Relaxed structures: Pm-3m Cu3Au(100) on Pbam Ru5Si3(010)

6 cells of Cu3Au(100) on 4 of Ru5Si3(010), with [011] along [100]; the film is strained by +1.6% and −0.7% in the plane and −0.6% along its normal. The learned potential PET-MAD placed the film on the substrate, for up to three pairs of terminations. DFT then relaxed up to 6 Å on each side of the interface, with the rest of the substrate held and the rest of the film rigid, and the same atoms of each slab alone.

The interface (24 Au, 72 Cu, 60 Ru and 36 Si atoms), relaxed in r2SCAN+rVV10:
192
Lattice="0 5.2316 0 -16.0647 0 0 0 0 40.96" pbc="T T F"
Ru -14.055 4.869 6.614
Ru -10.039 4.869 6.614
Ru -6.023 4.869 6.614
Ru -2.007 4.869 6.614
Si -14.058 2.356 6.699
Si -10.042 2.356 6.699
Si -6.026 2.356 6.699
Si -2.009 2.356 6.699
Ru -16.061 0.761 7.383
Ru -12.045 0.761 7.383
Ru -8.029 0.761 7.383
Ru -4.013 0.761 7.383
Ru -12.05 3.302 7.796
Ru -8.034 3.302 7.796
Ru -4.018 3.302 7.796
Ru -0.002 3.302 7.796
Si -14.055 4.409 8.881
Si -10.039 4.409 8.881
Si -6.023 4.409 8.881
Si -2.007 4.409 8.881
Ru -14.056 1.724 9.053
Ru -10.04 1.724 9.053
Ru -6.024 1.724 9.053
Ru -2.008 1.724 9.053
Ru -12.049 5.2 9.998
Ru -8.032 5.2 9.998
Ru -4.016 5.2 9.998
Ru 0 5.2 9.998
Si -12.048 2.628 10.079
Si -8.032 2.628 10.079
Si -4.016 2.628 10.079
Si 0.001 2.628 10.079
Ru -14.056 3.492 11.173
Ru -10.04 3.492 11.173
Ru -6.024 3.492 11.173
Ru -2.007 3.492 11.173
Si -14.057 0.68 11.399
Si -10.04 0.68 11.399
Si -6.024 0.68 11.399
Si -2.008 0.68 11.399
Ru -12.049 1.791 12.284
Ru -8.032 1.791 12.284
Ru -4.016 1.791 12.284
Ru 0 1.791 12.284
Ru -12.049 4.407 12.733
Ru -8.032 4.407 12.733
Ru -4.016 4.407 12.733
Ru 0 4.407 12.733
Si -14.057 3.296 13.619
Si -10.04 3.296 13.619
Si -6.024 3.296 13.619
Si -2.008 3.296 13.619
Ru -14.057 0.866 13.883
Ru -10.04 0.866 13.883
Ru -6.024 0.866 13.883
Ru -2.008 0.866 13.883
Si -12.045 0.009 14.937
Si -8.041 0.004 14.931
Si -4.008 0.004 14.931
Si -0.004 0.009 14.936
Ru -12.026 2.622 14.932
Ru -8.06 2.623 14.928
Ru -3.989 2.623 14.928
Ru -0.023 2.622 14.932
Ru -14.057 4.346 15.985
Ru -6.024 4.341 15.971
Ru -10.044 4.408 16.053
Ru -2.005 4.408 16.053
Si -10.043 1.952 16.275
Si -2.004 1.952 16.275
Si -14.057 2.005 16.418
Si -6.024 1.999 16.403
Ru -15.967 0.795 17.174
Ru -12.146 0.795 17.173
Ru -7.939 0.795 17.157
Ru -4.11 0.795 17.157
Ru -16.016 3.383 17.62
Ru -12.097 3.384 17.62
Ru -7.98 3.385 17.603
Ru -4.069 3.386 17.604
Si -14.057 4.717 18.441
Si -6.024 4.72 18.419
Si -10.03 4.371 18.456
Si -2.018 4.371 18.456
Ru -10.03 1.634 18.678
Ru -2.018 1.635 18.678
Ru -14.057 1.815 19.096
Ru -6.025 1.822 19.067
Ru -11.909 5.149 19.695
Ru -0.14 5.149 19.695
Ru -8.143 5.154 19.686
Ru -3.905 5.155 19.687
Si -11.878 2.541 19.827
Si -0.171 2.542 19.827
Si -8.19 2.558 19.817
Si -3.859 2.557 19.817
Cu -10.025 3.803 21.173
Cu -2.024 3.803 21.173
Cu -10.038 1.183 21.281
Cu -2.011 1.183 21.281
Cu -15.271 1.214 21.599
Cu -12.844 1.214 21.599
Cu -7.237 1.258 21.593
Cu -4.814 1.258 21.592
Cu -15.283 3.773 21.606
Cu -12.832 3.773 21.605
Cu -7.252 3.777 21.612
Cu -4.801 3.776 21.611
Au -11.32 5.112 23.244
Cu -8.708 5.128 23.219
Cu -3.342 5.127 23.217
Au -0.73 5.112 23.244
Cu -11.375 2.495 23.331
Au -8.787 2.51 23.302
Au -3.264 2.51 23.301
Cu -0.675 2.496 23.331
Cu -14.057 5.114 23.446
Au -6.025 5.129 23.441
Au -14.057 2.499 23.494
Cu -6.025 2.513 23.503
Cu -15.447 1.176 25.197
Cu -12.668 1.176 25.197
Cu -10.043 1.179 25.166
Cu -7.418 1.201 25.19
Cu -4.632 1.201 25.19
Cu -2.008 1.179 25.166
Cu -15.45 3.824 25.196
Cu -12.665 3.824 25.196
Cu -10.045 3.828 25.165
Cu -7.423 3.819 25.189
Cu -4.628 3.82 25.189
Cu -2.006 3.828 25.165
Au -14.058 2.504 27.024
Cu -11.38 2.504 27.024
Au -8.703 2.504 27.024
Cu -6.025 2.504 27.024
Au -3.348 2.504 27.024
Cu -0.67 2.504 27.024
Cu -14.058 5.12 27.024
Au -11.38 5.12 27.024
Cu -8.703 5.12 27.024
Au -6.025 5.12 27.024
Cu -3.348 5.12 27.024
Au -0.67 5.12 27.024
Cu -15.396 1.196 28.877
Cu -12.719 1.196 28.877
Cu -10.041 1.196 28.877
Cu -7.364 1.196 28.877
Cu -4.687 1.196 28.877
Cu -2.009 1.196 28.877
Cu -15.396 3.812 28.877
Cu -12.719 3.812 28.877
Cu -10.041 3.812 28.877
Cu -7.364 3.812 28.877
Cu -4.687 3.812 28.877
Cu -2.009 3.812 28.877
Au -14.057 2.504 30.707
Cu -11.381 2.503 30.719
Au -8.702 2.504 30.707
Cu -6.026 2.503 30.719
Au -3.347 2.504 30.707
Cu -0.671 2.503 30.719
Cu -14.058 5.119 30.719
Au -11.379 5.12 30.707
Cu -8.703 5.119 30.719
Au -6.024 5.12 30.707
Cu -3.348 5.119 30.719
Au -0.669 5.12 30.707
Cu -15.396 1.194 32.558
Cu -12.721 1.191 32.558
Cu -10.041 1.194 32.558
Cu -7.366 1.191 32.558
Cu -4.686 1.194 32.558
Cu -2.011 1.191 32.558
Cu -15.399 3.806 32.558
Cu -12.718 3.809 32.558
Cu -10.044 3.806 32.558
Cu -7.364 3.809 32.558
Cu -4.689 3.806 32.558
Cu -2.009 3.809 32.558
Cu -11.38 2.5 34.267
Cu -6.025 2.5 34.267
Cu -0.67 2.5 34.267
Cu -14.057 5.116 34.267
Cu -8.702 5.116 34.267
Cu -3.347 5.116 34.267
Au -14.056 2.502 34.405
Au -8.702 2.502 34.405
Au -3.347 2.502 34.405
Au -11.379 5.117 34.405
Au -6.024 5.117 34.405
Au -0.669 5.117 34.405

The strained slab of Pm-3m Cu3Au(100) alone (24 Au and 72 Cu atoms), relaxed in r2SCAN+rVV10:
96
Lattice="0 5.2316 0 -16.0647 0 0 0 0 25.92" pbc="T T F"
Cu -15.396 1.201 6.528
Cu -12.718 1.2 6.528
Cu -10.041 1.201 6.528
Cu -7.363 1.2 6.528
Cu -4.686 1.201 6.528
Cu -2.008 1.2 6.528
Cu -15.395 3.816 6.528
Cu -12.718 3.817 6.528
Cu -10.04 3.816 6.528
Cu -7.363 3.817 6.528
Cu -4.685 3.816 6.528
Cu -2.009 3.817 6.528
Au -14.056 2.508 8.325
Cu -11.381 2.509 8.305
Au -8.702 2.508 8.325
Cu -6.026 2.509 8.305
Au -3.347 2.508 8.325
Cu -0.671 2.509 8.305
Cu -14.058 5.125 8.305
Au -11.379 5.124 8.325
Cu -8.703 5.125 8.305
Au -6.024 5.124 8.325
Cu -3.348 5.125 8.305
Au -0.669 5.124 8.325
Cu -15.398 1.203 10.172
Cu -12.719 1.201 10.172
Cu -10.043 1.203 10.172
Cu -7.364 1.201 10.172
Cu -4.688 1.203 10.172
Cu -2.009 1.201 10.172
Cu -15.396 3.817 10.172
Cu -12.72 3.819 10.172
Cu -10.041 3.817 10.172
Cu -7.365 3.819 10.172
Cu -4.686 3.817 10.172
Cu -2.01 3.819 10.172
Au -14.057 2.51 12.011
Cu -11.38 2.51 12.011
Au -8.702 2.51 12.011
Cu -6.025 2.51 12.011
Au -3.347 2.51 12.011
Cu -0.67 2.51 12.011
Cu -14.057 5.126 12.011
Au -11.38 5.126 12.011
Cu -8.702 5.126 12.011
Au -6.025 5.126 12.011
Cu -3.347 5.126 12.011
Au -0.67 5.126 12.011
Cu -15.396 1.202 13.864
Cu -12.718 1.202 13.864
Cu -10.041 1.202 13.864
Cu -7.363 1.202 13.864
Cu -4.686 1.202 13.864
Cu -2.008 1.202 13.864
Cu -15.396 3.818 13.864
Cu -12.718 3.818 13.864
Cu -10.041 3.818 13.864
Cu -7.363 3.818 13.864
Cu -4.686 3.818 13.864
Cu -2.008 3.818 13.864
Au -14.056 2.51 15.694
Cu -11.38 2.509 15.706
Au -8.701 2.51 15.694
Cu -6.025 2.509 15.706
Au -3.346 2.51 15.694
Cu -0.67 2.509 15.706
Cu -14.057 5.125 15.706
Au -11.379 5.126 15.694
Cu -8.703 5.125 15.706
Au -6.024 5.126 15.694
Cu -3.348 5.125 15.706
Au -0.669 5.126 15.694
Cu -15.395 1.2 17.545
Cu -12.72 1.197 17.545
Cu -10.04 1.2 17.545
Cu -7.365 1.197 17.545
Cu -4.685 1.2 17.545
Cu -2.011 1.197 17.545
Cu -15.398 3.812 17.545
Cu -12.718 3.815 17.545
Cu -10.043 3.812 17.545
Cu -7.363 3.815 17.545
Cu -4.688 3.812 17.545
Cu -2.008 3.815 17.545
Cu -11.379 2.506 19.254
Cu -6.024 2.506 19.254
Cu -0.669 2.506 19.254
Cu -14.056 5.122 19.254
Cu -8.702 5.122 19.254
Cu -3.347 5.122 19.254
Au -14.056 2.507 19.392
Au -8.701 2.507 19.392
Au -3.346 2.507 19.392
Au -11.378 5.123 19.392
Au -6.024 5.123 19.392
Au -0.669 5.123 19.392

The interface (24 Au, 72 Cu, 60 Ru and 36 Si atoms), relaxed in r2SCAN+rVV10:
192
Lattice="0 5.2316 0 -16.0647 0 0 0 0 40.96" pbc="T T F"
Ru -16.063 2.482 6.64
Ru -12.047 2.482 6.64
Ru -8.03 2.482 6.64
Ru -4.014 2.482 6.64
Si -12.048 5.194 6.555
Si -8.032 5.194 6.555
Si -4.016 5.194 6.555
Si 0.001 5.194 6.555
Ru -14.055 4.418 7.482
Ru -10.039 4.418 7.482
Ru -6.022 4.418 7.482
Ru -2.006 4.418 7.482
Si -14.055 2.003 7.896
Si -10.038 2.003 7.896
Si -6.022 2.003 7.896
Si -2.006 2.003 7.896
Ru -12.048 0.781 8.778
Ru -8.032 0.781 8.778
Ru -4.016 0.781 8.778
Ru 0 0.781 8.778
Ru -12.05 3.409 9.183
Ru -8.034 3.409 9.183
Ru -4.017 3.409 9.183
Ru -0.001 3.409 9.183
Si -14.056 4.576 9.968
Si -10.04 4.576 9.968
Si -6.023 4.576 9.968
Si -2.007 4.576 9.968
Ru -14.056 1.747 10.329
Ru -10.04 1.747 10.329
Ru -6.024 1.747 10.329
Ru -2.008 1.747 10.329
Si -12.048 2.618 11.402
Si -8.032 2.618 11.402
Si -4.016 2.618 11.402
Si 0 2.618 11.402
Ru -12.05 5.219 11.39
Ru -8.034 5.219 11.39
Ru -4.017 5.219 11.39
Ru -0.001 5.219 11.39
Ru -14.057 3.482 12.45
Ru -10.04 3.482 12.45
Ru -6.024 3.482 12.45
Ru -2.008 3.482 12.45
Si -14.057 0.68 12.714
Si -10.04 0.68 12.714
Si -6.024 0.68 12.714
Si -2.008 0.68 12.714
Ru -12.049 1.791 13.6
Ru -8.032 1.791 13.6
Ru -4.016 1.791 13.6
Ru 0 1.791 13.6
Ru -12.049 4.407 14.049
Ru -8.032 4.407 14.049
Ru -4.016 4.407 14.049
Ru 0 4.407 14.049
Si -14.056 3.242 14.864
Si -10.043 3.247 14.865
Si -6.022 3.247 14.865
Si -2.009 3.242 14.864
Ru -14.055 0.818 15.205
Ru -10.045 0.823 15.198
Ru -6.018 0.824 15.197
Ru -2.009 0.818 15.206
Si 0 0.045 16.309
Si -8.032 0.057 16.296
Ru -12.05 2.636 16.273
Ru -8.032 2.62 16.293
Ru -4.013 2.636 16.274
Ru 0 2.623 16.301
Si -12.051 5.163 16.268
Si -4.012 5.162 16.269
Ru -9.991 4.302 17.346
Ru -6.072 4.301 17.344
Si -14.074 1.796 17.423
Si -10.025 1.806 17.417
Si -6.039 1.805 17.415
Si -1.99 1.796 17.425
Ru -14.1 4.294 17.366
Ru -1.963 4.293 17.371
Ru -12.042 0.836 18.43
Ru -4.022 0.835 18.431
Ru -8.032 0.832 18.584
Ru 0.002 0.827 18.596
Ru -12.033 3.574 18.873
Ru -4.032 3.572 18.875
Ru -16.061 3.465 19.176
Ru -8.031 3.472 19.164
Si -14.01 4.909 19.695
Si -10.081 4.925 19.686
Si -5.983 4.928 19.683
Si -2.053 4.909 19.698
Ru -13.933 2.216 19.777
Ru -10.137 2.213 19.776
Ru -5.93 2.215 19.773
Ru -2.128 2.218 19.778
Cu -12.053 0.732 21.22
Cu -3.996 0.731 21.221
Cu -12.022 3.348 21.432
Cu -4.025 3.344 21.435
Cu -14.796 0.822 21.643
Cu -9.26 0.831 21.643
Cu -1.232 0.821 21.633
Cu -14.821 3.536 21.645
Cu -1.215 3.534 21.641
Cu -9.241 3.588 21.624
Cu -6.797 3.597 21.629
Cu -6.739 0.838 21.665
Au -13.325 2.132 23.33
Au -2.704 2.129 23.326
Cu -10.696 2.153 23.311
Cu -5.331 2.153 23.33
Cu -2.664 4.75 23.378
Cu -13.365 4.751 23.381
Au -10.765 4.772 23.353
Au -5.262 4.767 23.363
Cu -16.049 2.17 23.468
Au -8.016 2.186 23.461
Au -16.05 4.798 23.529
Cu -8.016 4.81 23.53
Cu -12.031 0.853 25.221
Cu -9.402 0.866 25.238
Cu -6.631 0.865 25.24
Cu -3.995 0.852 25.224
Cu -14.672 3.449 25.244
Cu -3.995 3.449 25.228
Cu -1.358 3.448 25.244
Cu -12.03 3.45 25.225
Cu -9.393 3.477 25.239
Cu -6.641 3.476 25.241
Cu -14.665 0.865 25.256
Cu -1.365 0.865 25.257
Cu -16.047 2.16 27.076
Au -13.37 2.16 27.076
Cu -10.692 2.16 27.076
Au -8.015 2.16 27.076
Cu -5.337 2.16 27.076
Au -2.66 2.16 27.076
Au -16.047 4.775 27.076
Cu -13.37 4.775 27.076
Au -10.692 4.775 27.076
Cu -8.015 4.775 27.076
Au -5.337 4.775 27.076
Cu -2.66 4.775 27.076
Cu -14.708 0.852 28.928
Cu -12.031 0.852 28.928
Cu -9.353 0.852 28.928
Cu -6.676 0.852 28.928
Cu -3.998 0.852 28.928
Cu -1.321 0.852 28.928
Cu -14.708 3.468 28.928
Cu -12.031 3.468 28.928
Cu -9.353 3.468 28.928
Cu -6.676 3.468 28.928
Cu -3.998 3.468 28.928
Cu -1.321 3.468 28.928
Cu -16.047 2.159 30.77
Au -13.369 2.159 30.758
Cu -10.693 2.159 30.77
Au -8.014 2.159 30.758
Cu -5.338 2.159 30.77
Au -2.659 2.159 30.758
Au -16.046 4.775 30.758
Cu -13.37 4.774 30.77
Au -10.691 4.775 30.758
Cu -8.015 4.774 30.77
Au -5.336 4.775 30.758
Cu -2.66 4.774 30.77
Cu -14.708 0.849 32.609
Cu -12.033 0.846 32.609
Cu -9.353 0.849 32.609
Cu -6.678 0.846 32.609
Cu -3.998 0.849 32.609
Cu -1.323 0.846 32.609
Cu -14.711 3.462 32.609
Cu -12.03 3.465 32.609
Cu -9.356 3.462 32.609
Cu -6.675 3.465 32.609
Cu -4.001 3.462 32.609
Cu -1.321 3.465 32.609
Cu -16.047 2.156 34.318
Cu -10.692 2.156 34.318
Cu -5.337 2.156 34.318
Cu -13.369 4.771 34.318
Cu -8.014 4.771 34.318
Cu -2.659 4.771 34.318
Au -13.368 2.157 34.456
Au -8.014 2.157 34.456
Au -2.659 2.157 34.456
Au -16.046 4.773 34.456
Au -10.691 4.773 34.456
Au -5.336 4.773 34.456

The interface (24 Au, 72 Cu, 60 Ru and 36 Si atoms), relaxed in r2SCAN+rVV10:
192
Lattice="0 5.2316 0 -16.0647 0 0 0 0 40.96" pbc="T T F"
Ru -12.051 0.756 6.586
Ru -8.035 0.756 6.586
Ru -4.019 0.756 6.586
Ru -0.003 0.756 6.586
Ru -12.051 3.445 6.784
Ru -8.035 3.445 6.784
Ru -4.019 3.445 6.784
Ru -0.002 3.445 6.784
Si -14.058 4.412 7.647
Si -10.042 4.412 7.647
Si -6.026 4.412 7.647
Si -2.01 4.412 7.647
Ru -14.058 1.643 7.724
Ru -10.041 1.643 7.724
Ru -6.025 1.643 7.724
Ru -2.009 1.643 7.724
Ru -12.048 0.028 9.029
Ru -8.032 0.028 9.029
Ru -4.016 0.028 9.029
Ru 0 0.028 9.029
Si -12.049 2.653 8.982
Si -8.033 2.653 8.982
Si -4.017 2.653 8.982
Si 0 2.653 8.982
Ru -14.056 3.442 9.987
Ru -10.04 3.442 9.987
Ru -6.024 3.442 9.987
Ru -2.008 3.442 9.987
Si -14.057 0.65 10.349
Si -10.041 0.65 10.349
Si -6.024 0.65 10.349
Si -2.008 0.65 10.349
Ru -12.05 1.802 11.189
Ru -8.034 1.802 11.189
Ru -4.017 1.802 11.189
Ru -0.001 1.802 11.189
Ru -12.049 4.407 11.647
Ru -8.032 4.407 11.647
Ru -4.016 4.407 11.647
Ru 0 4.407 11.647
Si -14.057 3.296 12.533
Si -10.04 3.296 12.533
Si -6.024 3.296 12.533
Si -2.008 3.296 12.533
Ru -14.057 0.866 12.797
Ru -10.04 0.866 12.797
Ru -6.024 0.866 12.797
Ru -2.008 0.866 12.797
Si -12.049 0 13.867
Si -8.032 0 13.867
Si -4.016 0 13.867
Si 0 0 13.867
Ru -12.049 2.616 13.867
Ru -8.032 2.616 13.867
Ru -4.016 2.616 13.867
Ru 0 2.616 13.867
Ru -14.059 4.364 14.931
Ru -10.039 4.363 14.931
Ru -6.028 4.364 14.929
Ru -2.004 4.362 14.927
Si -14.054 1.925 15.14
Si -10.044 1.923 15.136
Si -6.023 1.924 15.133
Si -2.009 1.922 15.131
Ru -12.05 0.82 16.087
Ru -8.034 0.837 16.07
Ru -4.015 0.822 16.081
Ru -0.001 0.837 16.072
Ru -8.032 3.441 16.518
Ru 0.001 3.441 16.52
Ru -12.049 3.447 16.572
Ru -4.016 3.45 16.565
Si -14.037 4.539 17.385
Si -10.061 4.545 17.379
Si -6.003 4.542 17.379
Si -2.029 4.553 17.37
Ru -14.022 1.742 17.627
Ru -10.076 1.747 17.621
Ru -5.989 1.743 17.613
Ru -2.043 1.752 17.613
Ru -8.026 0.045 18.672
Ru -0.003 0.045 18.676
Si -8.029 2.508 18.697
Si -0.002 2.511 18.701
Ru -12.047 0.038 18.844
Ru -4.014 0.047 18.841
Si -12.046 2.658 18.891
Si -4.018 2.659 18.873
Ru -14.179 3.517 19.725
Ru -9.907 3.521 19.72
Ru -6.142 3.519 19.712
Ru -1.889 3.529 19.71
Si -14.161 0.89 19.882
Si -9.936 0.886 19.859
Si -6.125 0.903 19.873
Si -1.909 0.906 19.854
Cu -16.031 2.218 21.255
Cu -7.987 2.213 21.252
Cu -16.018 4.819 21.311
Cu -7.994 4.827 21.305
Cu -13.141 2.196 21.607
Cu -5.099 2.187 21.599
Cu -13.147 4.854 21.603
Cu -5.104 4.881 21.586
Cu -10.674 2.189 21.698
Cu -2.633 2.198 21.704
Cu -10.71 4.855 21.687
Cu -2.674 4.894 21.682
Cu -6.588 3.531 23.234
Cu -14.618 0.911 23.329
Au -6.659 0.917 23.302
Au -14.675 3.524 23.268
Au -9.189 3.529 23.334
Cu -1.218 3.534 23.335
Cu -9.251 0.911 23.396
Au -1.138 0.914 23.373
Au -11.958 0.91 23.53
Cu -3.923 0.92 23.53
Cu -11.951 3.525 23.491
Au -3.926 3.537 23.483
Cu -15.94 2.233 25.213
Cu -13.337 2.234 25.238
Cu -10.559 2.231 25.244
Cu -7.911 2.227 25.209
Cu -5.308 2.222 25.229
Cu -2.526 2.222 25.238
Cu -15.94 4.82 25.212
Cu -13.337 4.818 25.233
Cu -10.559 4.821 25.238
Cu -7.908 4.828 25.208
Cu -5.308 4.84 25.224
Cu -2.526 4.839 25.232
Cu -14.618 0.912 27.064
Au -11.941 0.912 27.064
Cu -9.263 0.912 27.064
Au -6.586 0.912 27.064
Cu -3.908 0.912 27.064
Au -1.231 0.912 27.064
Au -14.618 3.528 27.064
Cu -11.941 3.528 27.064
Au -9.263 3.528 27.064
Cu -6.586 3.528 27.064
Au -3.908 3.528 27.064
Cu -1.231 3.528 27.064
Cu -15.957 2.22 28.917
Cu -13.279 2.22 28.917
Cu -10.602 2.22 28.917
Cu -7.924 2.22 28.917
Cu -5.247 2.22 28.917
Cu -2.569 2.22 28.917
Cu -15.957 4.836 28.917
Cu -13.279 4.836 28.917
Cu -10.602 4.836 28.917
Cu -7.924 4.836 28.917
Cu -5.247 4.836 28.917
Cu -2.569 4.836 28.917
Au -11.94 0.912 30.747
Au -6.585 0.912 30.747
Au -1.23 0.912 30.747
Au -14.617 3.528 30.747
Au -9.262 3.528 30.747
Au -3.907 3.528 30.747
Cu -14.618 0.911 30.758
Cu -9.263 0.911 30.758
Cu -3.909 0.911 30.758
Cu -11.941 3.527 30.758
Cu -6.586 3.527 30.758
Cu -1.231 3.527 30.758
Cu -15.956 2.217 32.598
Cu -13.281 2.215 32.598
Cu -10.601 2.217 32.598
Cu -7.926 2.215 32.598
Cu -5.246 2.217 32.598
Cu -2.572 2.215 32.598
Cu -15.959 4.83 32.598
Cu -13.279 4.833 32.598
Cu -10.604 4.83 32.598
Cu -7.924 4.833 32.598
Cu -5.249 4.83 32.598
Cu -2.569 4.833 32.598
Cu -14.617 0.908 34.306
Cu -9.262 0.908 34.306
Cu -3.908 0.908 34.306
Cu -11.94 3.524 34.306
Cu -6.585 3.524 34.306
Cu -1.23 3.524 34.306
Au -11.939 0.909 34.445
Au -6.584 0.909 34.445
Au -1.23 0.909 34.445
Au -14.617 3.525 34.445
Au -9.262 3.525 34.445
Au -3.907 3.525 34.445
